Relaxed structures from a DFT study of these cases:
- an O vacancy near the interface of amorphous Al2O3 on bixbyite In2O3(001)
- an O vacancy with added N near the interface of amorphous Al2O3 on bixbyite In2O3(001)

They can include metastable forms and reference structures, such as a clean host or a free molecule. Learned potentials proposed many of the starting structures, and made any amorphous part.

A periodic cell (Al44In48NO137, net moment 1 μB), relaxed in r2SCAN:
230
Lattice="10.1571 0 0 0 10.1571 0 0 0 26.5713" pbc="T T T"
O 6.489 4.038 0.127
O 1.961 4.524 0.258
O 3.881 9.482 0.348
In 2.679 7.777 0.946
In 7.877 2.703 1.116
In 0.087 4.97 1.075
In 7.602 7.764 1.138
In 0.213 9.84 1.061
In 5.291 0.583 1.248
In 2.706 2.8 1.231
In 5.347 5.444 1.255
O 9.316 1.25 2.09
O 1.2 6.447 2.136
O 6.31 9.107 2.132
O 4.2 4.044 2.228
O 4.007 6.803 2.333
O 1.721 9.178 2.408
O 3.662 1.35 2.544
O 8.741 4.145 2.478
O 6.793 6.349 2.522
O 9.075 8.668 2.465
O 6.505 1.751 2.624
O 1.37 3.646 2.676
In 7.828 0.131 3.321
In 2.656 5.256 3.314
In 0.482 7.771 3.647
In 9.977 2.684 3.679
In 5.519 7.771 3.667
In 4.917 2.688 3.763
In 2.663 0.165 3.988
In 7.793 5.235 4.057
O 1.349 1.714 4.829
O 6.444 3.69 4.824
O 9.107 6.82 4.798
O 4.003 8.735 4.754
O 8.743 1.28 4.864
O 3.657 4.15 4.905
O 1.73 6.367 4.878
O 6.792 9.2 4.851
O 6.319 6.449 5.234
O 1.25 9.12 5.205
O 4.097 1.345 5.275
O 9.209 4.041 5.257
In 0.155 0.506 6.22
In 2.686 2.715 6.224
In 7.778 2.706 6.228
In 5.221 4.909 6.24
In 0.158 5.596 6.221
In 2.671 7.788 6.214
In 7.755 7.788 6.208
In 5.229 9.976 6.205
O 6.338 1.373 7.175
O 1.268 4.058 7.204
O 4.098 6.45 7.194
O 9.185 9.128 7.173
O 8.732 6.369 7.549
O 3.641 9.217 7.54
O 1.718 1.29 7.58
O 9.118 1.737 7.637
O 6.799 4.135 7.556
O 1.338 6.828 7.647
O 6.41 8.761 7.62
O 4.025 3.673 7.672
In 7.755 0.176 8.398
In 2.683 5.252 8.433
In 4.862 7.805 8.747
In 0.502 2.711 8.762
In 5.573 2.713 8.776
In 9.95 7.795 8.76
In 2.678 0.175 9.104
In 7.772 5.255 9.09
O 6.416 6.836 9.826
O 6.796 1.292 9.933
O 4.015 1.742 9.925
O 9.118 3.673 9.86
O 1.329 8.768 9.887
O 8.723 9.226 9.933
O 1.719 4.135 9.984
O 3.631 6.396 9.961
O 6.372 4.075 10.306
O 9.194 6.447 10.328
O 4.088 9.159 10.314
O 1.252 1.373 10.357
In 5.196 0.535 11.318
In 7.791 2.722 11.277
In 0.147 4.891 11.297
In 5.244 5.624 11.27
In 2.679 7.832 11.303
In 7.724 7.806 11.272
In 0.121 10.004 11.306
In 2.682 2.688 11.351
O 4.141 4.051 12.159
O 6.282 9.137 12.232
O 1.236 6.44 12.34
O 9.179 1.379 12.378
O 6.425 1.795 12.611
O 8.775 4.136 12.626
O 6.785 6.388 12.595
O 9.096 8.771 12.64
O 4.024 6.89 12.686
O 1.682 9.204 12.665
O 3.639 1.325 12.846
O 1.36 3.655 12.759
In 7.679 0.132 13.431
In 2.737 5.278 13.382
In 4.963 2.767 13.83
In 0.396 7.744 13.803
In 9.986 2.728 13.917
In 5.505 7.77 13.936
In 7.829 5.321 14.113
In 2.571 0.085 14.278
O 3.819 4.243 14.811
O 8.904 6.972 14.863
O 6.98 8.976 14.895
O 4.167 9.078 15.003
O 1.077 1.42 15.08
N 6.797 3.564 15.062
O 8.716 1.07 15.209
O 5.823 1.27 15.225
O 2.145 6.295 15.242
O 6.089 6.201 15.29
O 9.292 4.133 15.363
O 1.117 8.899 15.446
Al 7.316 1.964 15.82
Al 7.994 8.067 15.954
Al 4.779 0.164 16.108
Al 10.152 0.159 16.097
O 3.352 1.191 16.285
Al 6.04 4.77 16.278
Al 3.056 4.934 16.284
O 1.58 3.883 16.4
Al 1.912 2.103 16.724
Al 0.033 4.778 16.738
Al 1.675 7.31 16.665
O 9.146 9.048 16.927
O 4.63 4.117 17.128
O 0.112 6.509 17.196
O 7.478 4.893 17.42
O 7.072 7.615 17.379
O 0.636 1.079 17.531
O 7.351 2.031 17.59
O 2.848 6.126 17.64
O 5.583 9.903 17.594
O 1.467 8.507 18.027
O 9.768 3.942 18.333
Al 8.004 3.477 18.424
Al 7.598 6.334 18.424
Al 9.87 8.136 18.368
O 2.448 2.797 18.462
Al 4.174 3.207 18.559
Al 5.856 8.301 18.586
Al 6.524 0.811 18.735
O 4.143 7.999 18.983
Al 0.758 0.707 19.271
O 5.016 1.818 19.383
Al 1.098 3.592 19.367
Al 3.368 6.227 19.396
O 6.21 6.598 19.415
Al 2.6 8.72 19.358
O 8.914 6.955 19.466
O 6.82 9.403 19.616
O 9.743 9.537 19.615
O 6.931 3.901 19.731
O 4.289 4.569 19.662
O 2.461 0.274 19.764
O 7.723 1.438 20.073
O 0.305 2.191 20.172
O 1.886 4.873 20.279
O 2.107 7.324 20.302
Al 5.945 5.313 20.604
Al 8.242 9.831 20.674
Al 3.935 1.02 20.774
Al 6.49 2.566 20.929
O 4.291 6.268 21.222
Al 8.573 6.783 21.267
Al 3.688 4.25 21.426
O 3.101 2.484 21.512
Al 9.26 2.264 21.562
Al 1.665 6.172 21.646
O 5.534 1.227 21.742
O 7.314 5.675 21.742
O 5.448 3.948 21.797
O 7.904 8.37 21.809
O 3.742 9.501 21.774
O 9.181 0.535 22.027
O 10.057 6.119 22.012
O 7.761 2.949 22.119
Al 3.995 7.726 22.198
O 0.152 3.39 22.503
O 2.506 4.681 22.716
Al 1.831 2.86 22.818
O 1.501 0.978 22.947
O 2.404 7.36 22.866
Al 6.941 4.241 23.091
Al 2.943 0.002 23.206
Al 0.016 0.082 23.407
Al 9.96 4.953 23.408
Al 6.95 8.298 23.35
Al 5.739 1.193 23.485
O 5.225 7.747 23.494
O 0.116 8.576 23.957
O 6.909 10.027 23.984
O 4.117 0.926 24.129
O 6.17 2.736 24.172
O 8.436 4.673 24.177
O 6.128 5.399 24.173
O 7.955 7.378 24.443
Al 1.761 7.713 24.543
O 1.664 3.152 24.6
O 0.856 5.881 24.566
O 2.499 9.361 24.662
O 9.502 1.061 24.788
Al 4.837 6.37 24.892
Al 2.334 4.874 25.139
O 4.117 4.597 25.313
Al 7.494 5.797 25.269
Al 7.934 0.361 25.378
O 3.142 6.824 25.448
Al 9.456 7.775 25.396
Al 0.476 2.26 25.577
Al 5.277 3.283 25.58
Al 3.237 0.483 25.752
O 6.027 6.746 26.292
O 0.883 8.081 26.327
O 8.617 9.154 26.308
O 4.229 2.02 26.435
O 1.602 1.18 26.531
O 6.952 1.181 26.521
O 8.797 6.346 26.548
O 9.596 3.234 26.559

A periodic cell (Al44In48NO137, charge +1), relaxed in r2SCAN:
230
Lattice="10.1571 0 0 0 10.1571 0 0 0 26.5713" pbc="T T T"
O 1.581 1.067 -0.001
O 9.588 3.174 0
O 6.583 4.014 0.123
O 1.964 4.529 0.203
O 3.873 9.406 0.329
In 2.652 7.712 0.913
In 0.093 4.937 1.018
In 7.882 2.663 1.143
In 7.586 7.703 1.132
In 0.206 9.783 1.067
In 5.268 0.526 1.249
In 2.713 2.793 1.175
In 5.29 5.38 1.164
O 9.309 1.201 2.1
O 1.18 6.401 2.126
O 6.303 9.062 2.126
O 4.2 3.996 2.225
O 3.984 6.752 2.295
O 1.713 9.117 2.406
O 3.648 1.313 2.525
O 8.762 4.118 2.479
O 6.749 6.284 2.494
O 9.059 8.616 2.461
O 6.495 1.703 2.63
O 1.381 3.599 2.643
In 7.819 0.087 3.309
In 2.646 5.215 3.282
In 0.474 7.727 3.629
In 5.496 7.714 3.627
In 4.905 2.651 3.741
In 9.981 2.658 3.654
In 2.65 0.131 3.956
In 7.777 5.202 4.023
O 3.999 8.699 4.733
O 1.341 1.687 4.817
O 6.428 3.66 4.82
O 9.096 6.785 4.792
O 6.782 9.162 4.84
O 8.735 1.247 4.859
O 3.644 4.125 4.898
O 1.725 6.327 4.868
O 6.309 6.418 5.223
O 1.241 9.09 5.196
O 4.082 1.315 5.264
O 9.197 4.011 5.252
In 0.145 0.48 6.188
In 2.677 2.693 6.196
In 7.767 2.677 6.195
In 5.209 4.882 6.21
In 0.148 5.568 6.193
In 2.664 7.761 6.179
In 7.746 7.757 6.179
In 5.226 9.948 6.164
O 6.326 1.348 7.159
O 1.259 4.041 7.197
O 4.092 6.424 7.185
O 9.18 9.106 7.162
O 8.729 6.35 7.549
O 3.636 9.193 7.519
O 1.703 1.278 7.565
O 9.102 1.722 7.629
O 6.79 4.111 7.564
O 1.336 6.809 7.637
O 6.41 8.739 7.606
O 4.01 3.656 7.67
In 7.754 0.15 8.357
In 2.676 5.242 8.405
In 0.475 2.702 8.72
In 5.572 2.7 8.74
In 4.86 7.783 8.7
In 9.948 7.779 8.727
In 2.671 0.16 9.059
In 7.76 5.242 9.073
O 6.42 6.836 9.816
O 6.808 1.281 9.899
O 4.016 1.731 9.913
O 9.115 3.667 9.887
O 1.326 8.76 9.874
O 8.727 9.217 9.928
O 1.686 4.144 9.967
O 3.627 6.387 9.963
O 1.228 1.363 10.327
O 6.361 4.057 10.346
O 9.186 6.433 10.324
O 4.089 9.138 10.282
In 5.236 0.479 11.221
In 5.257 5.667 11.238
In 2.626 2.695 11.26
In 7.806 2.688 11.25
In 0.129 4.896 11.29
In 2.678 7.837 11.272
In 7.753 7.802 11.255
In 0.126 9.979 11.285
O 4.048 4.141 12.112
O 6.316 9.131 12.219
O 1.22 6.457 12.309
O 9.2 1.376 12.361
O 6.427 1.725 12.559
O 6.807 6.391 12.594
O 8.78 4.106 12.717
O 4.026 6.928 12.719
O 9.118 8.757 12.661
O 1.7 9.201 12.665
O 3.587 1.351 12.769
O 1.375 3.68 12.766
In 7.72 0.142 13.447
In 2.691 5.354 13.386
In 4.888 2.812 13.484
In 0.424 7.739 13.823
In 10.072 2.673 13.9
In 5.549 7.805 13.882
In 7.854 5.307 14.141
In 2.58 0.109 14.255
O 3.761 4.374 14.886
O 8.947 6.898 14.915
O 7.022 8.931 14.86
O 4.334 9.356 14.903
O 1.158 1.438 15.113
N 6.294 3.071 15.069
O 8.818 1.022 15.176
O 6.104 5.864 15.154
O 1.995 6.337 15.218
O 6.143 1.548 15.354
O 9.035 3.728 15.531
O 1.144 8.922 15.451
Al 5.321 4.468 15.806
Al 7.826 2.327 15.886
Al 8.047 8.07 15.951
Al 0.046 0.147 16.131
Al 4.855 0.439 16.07
O 3.442 1.43 16.297
Al 2.802 4.992 16.362
O 1.375 3.937 16.455
Al 1.62 7.351 16.698
Al 1.892 2.184 16.801
O 9.143 9.052 16.934
Al 9.868 4.763 16.976
O 4.402 4.126 17.208
O 0.107 6.519 17.281
O 6.993 7.582 17.261
O 7.988 4.901 17.472
O 5.71 10.05 17.462
O 0.643 1.09 17.558
O 7.538 2.124 17.61
O 2.934 6.286 17.585
O 1.397 8.578 18.013
Al 7.458 6.291 18.348
Al 9.808 8.129 18.398
Al 5.886 8.467 18.398
O 2.391 2.825 18.546
Al 8.108 3.488 18.616
O 9.875 3.904 18.617
Al 6.599 0.906 18.682
Al 4.113 3.215 18.657
O 4.203 8.229 18.854
O 5.918 6.442 19.157
Al 0.75 0.69 19.312
Al 3.836 6.42 19.279
Al 2.599 8.747 19.273
O 5.015 1.813 19.371
O 8.711 7.02 19.435
O 6.862 9.437 19.508
Al 1.148 3.538 19.632
O 6.832 3.922 19.698
O 4.174 4.585 19.748
O 9.726 9.523 19.654
O 2.459 0.266 19.759
O 7.711 1.479 20.05
O 2.226 7.247 20.1
O 0.33 2.099 20.315
Al 5.886 5.295 20.606
O 1.853 4.718 20.741
Al 8.206 9.87 20.68
Al 3.952 0.988 20.781
Al 6.486 2.575 20.939
O 4.435 6.409 21.171
Al 8.481 6.841 21.239
Al 1.552 6.345 21.446
O 3.092 2.413 21.522
Al 3.626 4.203 21.541
O 5.563 1.206 21.741
Al 9.332 2.266 21.709
O 7.255 5.715 21.675
O 5.439 3.934 21.801
O 7.813 8.414 21.796
O 3.741 9.485 21.771
O 9.993 6.188 21.932
O 9.117 0.531 22.081
O 7.8 3.007 22.077
Al 4.019 7.731 22.227
O 0.239 3.397 22.612
O 2.372 7.296 22.745
O 1.465 0.924 22.953
Al 1.92 2.785 22.966
Al 6.91 4.234 23.085
O 2.877 4.411 23.148
Al 2.919 10.132 23.191
Al 10.147 0.03 23.425
Al 9.947 4.992 23.363
Al 6.917 8.308 23.372
Al 5.709 1.175 23.495
O 5.204 7.761 23.546
O 0.109 8.517 23.929
O 6.875 10.02 24.011
O 4.078 0.911 24.115
O 8.419 4.695 24.12
O 6.164 2.722 24.161
O 6.098 5.39 24.154
O 7.945 7.367 24.421
O 0.896 5.828 24.481
Al 1.748 7.62 24.484
O 2.509 9.274 24.617
O 1.712 2.976 24.732
O 9.481 1.002 24.805
Al 4.856 6.375 24.915
Al 2.442 4.768 25.043
Al 7.486 5.778 25.255
O 3.145 6.758 25.347
Al 7.908 0.328 25.402
Al 9.443 7.752 25.39
Al 0.458 2.163 25.629
Al 5.345 3.216 25.64
O 4.236 4.601 25.616
Al 3.213 0.41 25.745
O 6.06 6.746 26.284
O 0.881 8.021 26.297
O 8.604 9.118 26.316
O 4.238 1.949 26.433
O 6.922 1.168 26.525
O 8.804 6.313 26.515

A periodic cell (Al44In48NO137, charge +1), relaxed in r2SCAN:
230
Lattice="10.1571 0 0 0 10.1571 0 0 0 26.5713" pbc="T T T"
O 6.541 4.085 0.074
O 1.989 4.519 0.229
O 3.89 9.47 0.338
In 2.676 7.773 0.945
In 7.892 2.709 1.109
In 0.108 4.969 1.064
In 7.609 7.76 1.149
In 0.213 9.83 1.058
In 5.297 0.576 1.246
In 2.716 2.792 1.225
In 5.344 5.445 1.249
O 9.321 1.25 2.078
O 1.21 6.442 2.127
O 6.316 9.106 2.132
O 4.216 4.034 2.214
O 4.008 6.799 2.33
O 1.725 9.172 2.402
O 3.671 1.344 2.539
O 8.753 4.146 2.469
O 6.792 6.342 2.518
O 9.081 8.668 2.465
O 6.514 1.757 2.609
O 1.377 3.648 2.655
In 7.833 0.134 3.317
In 2.666 5.253 3.309
In 0.488 7.768 3.643
In 9.986 2.684 3.67
In 5.522 7.768 3.666
In 4.926 2.683 3.757
In 2.669 0.162 3.981
In 7.799 5.232 4.051
O 1.356 1.716 4.82
O 6.45 3.688 4.822
O 9.112 6.818 4.793
O 4.008 8.733 4.751
O 6.797 9.202 4.847
O 8.751 1.281 4.858
O 3.664 4.147 4.895
O 1.735 6.364 4.872
O 9.216 4.039 5.25
O 6.325 6.447 5.231
O 1.255 9.12 5.2
O 4.104 1.344 5.271
In 0.16 0.505 6.212
In 2.691 2.714 6.216
In 7.785 2.705 6.221
In 5.227 4.909 6.232
In 0.164 5.593 6.212
In 2.676 7.787 6.206
In 7.761 7.788 6.2
In 5.235 9.975 6.199
O 6.343 1.372 7.176
O 1.272 4.056 7.202
O 4.103 6.448 7.189
O 9.191 9.129 7.169
O 8.738 6.368 7.546
O 3.646 9.216 7.536
O 1.723 1.29 7.575
O 9.122 1.738 7.635
O 6.804 4.132 7.555
O 1.344 6.826 7.641
O 6.417 8.76 7.617
O 4.029 3.672 7.667
In 7.761 0.175 8.387
In 2.687 5.252 8.422
In 4.866 7.804 8.734
In 9.956 7.792 8.747
In 0.507 2.71 8.754
In 5.577 2.713 8.765
In 2.684 0.174 9.094
In 7.777 5.254 9.081
O 6.418 6.833 9.819
O 6.801 1.288 9.936
O 4.022 1.742 9.925
O 9.126 3.672 9.868
O 1.333 8.765 9.882
O 8.727 9.226 9.928
O 1.725 4.137 9.984
O 3.632 6.394 9.958
O 6.377 4.072 10.307
O 9.197 6.445 10.327
O 4.092 9.157 10.312
O 1.258 1.373 10.355
In 5.202 0.532 11.304
In 2.685 2.691 11.338
In 7.795 2.718 11.265
In 0.154 4.892 11.289
In 5.241 5.623 11.252
In 2.682 7.829 11.292
In 7.727 7.806 11.251
In 0.127 9.999 11.289
O 4.145 4.053 12.162
O 6.286 9.137 12.233
O 1.24 6.435 12.342
O 9.183 1.373 12.368
O 6.432 1.795 12.615
O 8.781 4.129 12.642
O 6.778 6.396 12.584
O 9.098 8.764 12.633
O 4.024 6.889 12.688
O 1.685 9.203 12.66
O 3.648 1.33 12.847
O 1.363 3.652 12.763
In 7.694 0.122 13.414
In 2.741 5.278 13.381
In 4.962 2.766 13.813
In 0.398 7.745 13.791
In 9.997 2.702 13.899
In 5.507 7.775 13.916
In 7.814 5.324 14.085
In 2.575 0.08 14.265
O 3.809 4.22 14.816
O 8.901 6.955 14.855
O 6.987 8.967 14.892
O 4.186 9.1 14.992
O 1.085 1.405 15.081
N 6.814 3.522 15.072
O 8.738 1.034 15.2
O 5.862 1.266 15.227
O 2.159 6.283 15.249
O 6.111 6.159 15.27
O 9.215 4.056 15.398
O 1.119 8.88 15.445
Al 7.369 1.936 15.838
Al 7.996 8.052 15.962
Al 0.007 0.131 16.101
Al 4.776 0.176 16.117
O 3.368 1.22 16.282
Al 6.048 4.745 16.294
Al 3.036 4.92 16.287
O 1.531 3.876 16.375
Al 1.901 2.097 16.721
Al 1.656 7.282 16.674
Al 10.141 4.753 16.766
O 9.141 9.033 16.932
O 4.628 4.111 17.13
O 0.082 6.486 17.183
O 7.485 4.871 17.43
O 7.054 7.591 17.371
O 0.638 1.062 17.532
O 7.359 2.014 17.598
O 5.58 9.895 17.593
O 2.815 6.092 17.657
O 1.448 8.482 18.031
O 2.432 2.818 18.444
O 9.759 3.928 18.361
Al 7.588 6.32 18.431
Al 9.854 8.133 18.385
Al 7.998 3.452 18.456
Al 4.165 3.203 18.564
Al 5.844 8.288 18.588
Al 6.513 0.799 18.744
O 4.128 7.985 18.971
Al 0.747 0.698 19.279
O 5.001 1.809 19.38
Al 1.093 3.583 19.395
Al 3.363 6.221 19.404
O 6.196 6.587 19.415
Al 2.586 8.707 19.36
O 8.901 6.945 19.47
O 6.811 9.389 19.616
O 9.73 9.531 19.622
O 6.91 3.897 19.737
O 4.275 4.565 19.667
O 2.452 0.266 19.756
O 7.707 1.432 20.069
O 0.299 2.178 20.186
O 1.884 4.848 20.327
O 2.094 7.307 20.302
Al 5.924 5.306 20.609
Al 8.227 9.824 20.683
Al 3.924 1.01 20.778
Al 6.478 2.557 20.933
O 4.283 6.265 21.227
Al 8.556 6.777 21.276
Al 3.67 4.244 21.437
O 3.087 2.476 21.509
Al 9.26 2.256 21.583
O 5.525 1.216 21.741
Al 1.647 6.17 21.661
O 5.433 3.937 21.799
O 7.293 5.668 21.751
O 7.89 8.362 21.817
O 3.729 9.491 21.771
O 9.163 0.527 22.036
O 10.037 6.105 22.015
O 7.755 2.945 22.113
Al 3.983 7.721 22.204
O 0.147 3.383 22.523
Al 1.827 2.84 22.827
O 2.519 4.671 22.764
O 1.487 0.961 22.935
O 2.387 7.358 22.868
Al 6.921 4.224 23.087
Al 2.929 10.146 23.206
Al 0.006 0.066 23.411
Al 9.927 4.945 23.417
Al 6.946 8.289 23.364
Al 5.729 1.179 23.486
O 5.213 7.749 23.503
O 0.091 8.557 23.956
O 6.904 10.019 23.99
O 4.109 0.91 24.126
O 6.158 2.732 24.16
O 8.399 4.656 24.181
O 6.087 5.393 24.163
O 7.929 7.338 24.451
Al 1.739 7.708 24.549
O 1.686 3.118 24.605
O 0.837 5.859 24.564
O 2.478 9.357 24.663
O 9.505 1.05 24.794
Al 4.827 6.413 24.898
Al 2.34 4.857 25.09
O 4.139 4.596 25.34
Al 7.464 5.748 25.316
Al 7.932 0.357 25.382
O 3.129 6.815 25.431
Al 9.432 7.752 25.397
Al 0.488 2.242 25.58
Al 5.297 3.266 25.59
Al 3.236 0.472 25.751
O 6.013 6.751 26.29
O 0.871 8.064 26.323
O 8.603 9.142 26.306
O 4.243 2.014 26.434
O 1.61 1.168 26.539
O 6.95 1.205 26.507
O 9.615 3.24 26.547
O 8.788 6.33 26.558

A periodic cell (Al44In48NO137, charge +1), relaxed in r2SCAN:
230
Lattice="10.1571 0 0 0 10.1571 0 0 0 26.5713" pbc="T T T"
O 6.637 4.088 0.06
O 2.028 4.527 0.176
O 3.893 9.407 0.32
In 2.654 7.731 0.927
In 0.131 4.951 1.029
In 7.912 2.692 1.138
In 0.211 9.789 1.068
In 2.736 2.775 1.188
In 5.307 5.404 1.185
In 7.605 7.718 1.156
In 5.284 0.533 1.254
O 9.321 1.221 2.079
O 1.205 6.412 2.118
O 6.318 9.078 2.131
O 4.228 3.995 2.208
O 3.996 6.762 2.301
O 1.726 9.13 2.402
O 3.668 1.314 2.53
O 8.781 4.136 2.471
O 6.765 6.295 2.498
O 9.079 8.634 2.466
O 6.516 1.727 2.61
O 1.389 3.622 2.613
In 7.835 0.107 3.322
In 2.671 5.223 3.299
In 0.492 7.738 3.645
In 10.001 2.671 3.663
In 5.515 7.729 3.65
In 4.929 2.657 3.754
In 2.67 0.137 3.974
In 7.798 5.212 4.038
O 4.011 8.705 4.74
O 1.364 1.702 4.811
O 6.454 3.667 4.817
O 9.112 6.795 4.789
O 6.796 9.174 4.841
O 8.76 1.263 4.852
O 3.666 4.127 4.888
O 1.74 6.34 4.865
O 9.223 4.021 5.245
O 6.327 6.426 5.222
O 1.259 9.102 5.197
O 4.104 1.32 5.265
In 0.166 0.491 6.206
In 2.698 2.698 6.213
In 7.792 2.689 6.215
In 5.231 4.89 6.226
In 0.165 5.575 6.214
In 2.68 7.768 6.204
In 7.763 7.768 6.195
In 5.24 9.954 6.191
O 6.349 1.355 7.16
O 1.282 4.045 7.203
O 4.109 6.431 7.19
O 9.196 9.113 7.162
O 8.742 6.357 7.543
O 3.652 9.2 7.53
O 1.728 1.279 7.568
O 9.132 1.725 7.628
O 6.811 4.122 7.553
O 1.349 6.812 7.64
O 6.423 8.742 7.613
O 4.035 3.658 7.662
In 7.771 0.158 8.377
In 2.696 5.241 8.428
In 0.511 2.702 8.75
In 4.875 7.785 8.733
In 9.96 7.786 8.746
In 5.589 2.706 8.757
In 2.69 0.17 9.086
In 7.774 5.252 9.082
O 6.428 6.83 9.834
O 6.821 1.29 9.905
O 4.031 1.745 9.928
O 9.134 3.677 9.854
O 1.34 8.766 9.876
O 8.735 9.217 9.932
O 1.728 4.134 9.991
O 3.646 6.38 9.971
O 1.268 1.371 10.349
O 6.372 4.066 10.316
O 9.204 6.441 10.319
O 4.099 9.149 10.296
In 5.234 0.509 11.256
In 2.681 2.696 11.338
In 7.823 2.722 11.256
In 0.152 4.897 11.295
In 5.265 5.629 11.281
In 2.683 7.836 11.287
In 7.75 7.79 11.275
In 0.136 9.997 11.293
O 4.136 4.072 12.219
O 6.301 9.133 12.221
O 1.233 6.458 12.325
O 9.216 1.389 12.366
O 6.458 1.755 12.552
O 8.787 4.144 12.64
O 6.802 6.386 12.616
O 9.112 8.77 12.648
O 4.024 6.91 12.695
O 1.692 9.207 12.665
O 3.629 1.337 12.835
O 1.397 3.68 12.79
In 7.718 0.151 13.415
In 2.718 5.331 13.392
In 4.987 2.726 13.708
In 0.406 7.74 13.82
In 10.004 2.746 13.917
In 5.506 7.835 13.898
In 7.832 5.311 14.173
In 2.53 0.119 14.277
O 3.865 4.452 14.912
O 8.898 6.977 14.895
O 6.988 9.006 14.871
N 6.626 3.591 14.956
O 4.17 9.175 14.989
O 1.072 1.457 15.113
O 8.703 1.135 15.192
O 5.869 1.311 15.185
O 2.015 6.345 15.233
O 6.067 6.234 15.266
O 9.255 4.087 15.388
O 1.083 8.946 15.451
Al 7.342 2.104 15.804
Al 5.439 4.713 15.809
Al 7.991 8.105 15.95
Al 10.125 0.212 16.12
Al 4.75 0.281 16.09
O 3.349 1.32 16.31
Al 2.851 5.016 16.356
O 1.439 3.946 16.476
Al 1.618 7.39 16.678
Al 1.86 2.175 16.791
Al 9.886 4.83 16.923
O 9.101 9.103 16.932
O 4.523 4.154 17.187
O 0.097 6.574 17.279
O 7.027 7.64 17.335
O 7.951 4.937 17.427
O 5.628 10.009 17.52
O 0.597 1.119 17.567
O 7.363 2.119 17.567
O 2.924 6.287 17.61
O 1.392 8.605 18.014
Al 7.479 6.308 18.362
Al 9.793 8.156 18.374
O 2.408 2.84 18.533
Al 8.054 3.496 18.503
O 9.841 3.899 18.543
Al 5.864 8.433 18.467
Al 4.135 3.243 18.611
Al 6.535 0.888 18.697
O 4.173 8.212 18.919
O 5.945 6.484 19.197
Al 0.727 0.704 19.305
Al 3.767 6.42 19.294
Al 2.57 8.759 19.291
O 4.999 1.842 19.389
O 8.732 7.018 19.458
Al 1.121 3.558 19.567
O 6.813 9.444 19.566
O 6.846 3.945 19.68
O 4.167 4.6 19.728
O 9.707 9.536 19.655
O 2.437 0.282 19.774
O 7.701 1.486 20.024
O 2.178 7.261 20.123
O 0.322 2.129 20.301
Al 5.874 5.302 20.59
O 1.824 4.721 20.71
Al 8.192 9.88 20.676
Al 3.93 1.008 20.774
Al 6.474 2.582 20.903
O 4.39 6.385 21.188
Al 8.466 6.84 21.246
O 3.082 2.426 21.537
Al 3.608 4.223 21.514
Al 1.52 6.335 21.456
O 5.552 1.213 21.732
Al 9.306 2.284 21.674
O 7.217 5.729 21.712
O 5.422 3.939 21.783
O 7.822 8.416 21.814
O 3.726 9.488 21.777
O 9.965 6.175 21.958
O 9.099 0.552 22.077
O 7.777 3.019 22.059
Al 3.986 7.734 22.218
O 0.205 3.396 22.624
O 2.342 7.3 22.758
Al 1.894 2.793 22.937
O 1.452 0.926 22.955
Al 6.878 4.236 23.061
O 2.84 4.444 23.119
Al 2.908 10.141 23.192
Al 10.127 0.041 23.416
Al 9.905 4.984 23.377
Al 6.924 8.31 23.377
Al 5.706 1.176 23.478
O 5.195 7.771 23.539
O 0.075 8.526 23.939
O 6.873 10.023 24.018
O 4.082 0.902 24.121
O 6.156 2.728 24.145
O 8.364 4.691 24.128
O 6.026 5.372 24.178
O 7.902 7.332 24.445
O 0.865 5.818 24.496
Al 1.721 7.631 24.491
O 2.498 9.278 24.621
O 1.724 2.981 24.71
O 9.483 1.012 24.816
Al 4.851 6.478 24.91
Al 2.434 4.77 24.983
Al 7.451 5.72 25.326
O 3.133 6.756 25.337
Al 7.906 0.345 25.403
Al 9.412 7.745 25.393
Al 0.48 2.166 25.616
Al 5.378 3.197 25.646
O 4.236 4.578 25.594
Al 3.226 0.409 25.74
O 6.034 6.767 26.293
O 0.869 8.019 26.296
O 8.586 9.126 26.317
O 4.261 1.954 26.439
O 6.926 1.231 26.502
O 8.796 6.31 26.537
O 1.602 1.078 26.567
O 9.634 3.21 26.559
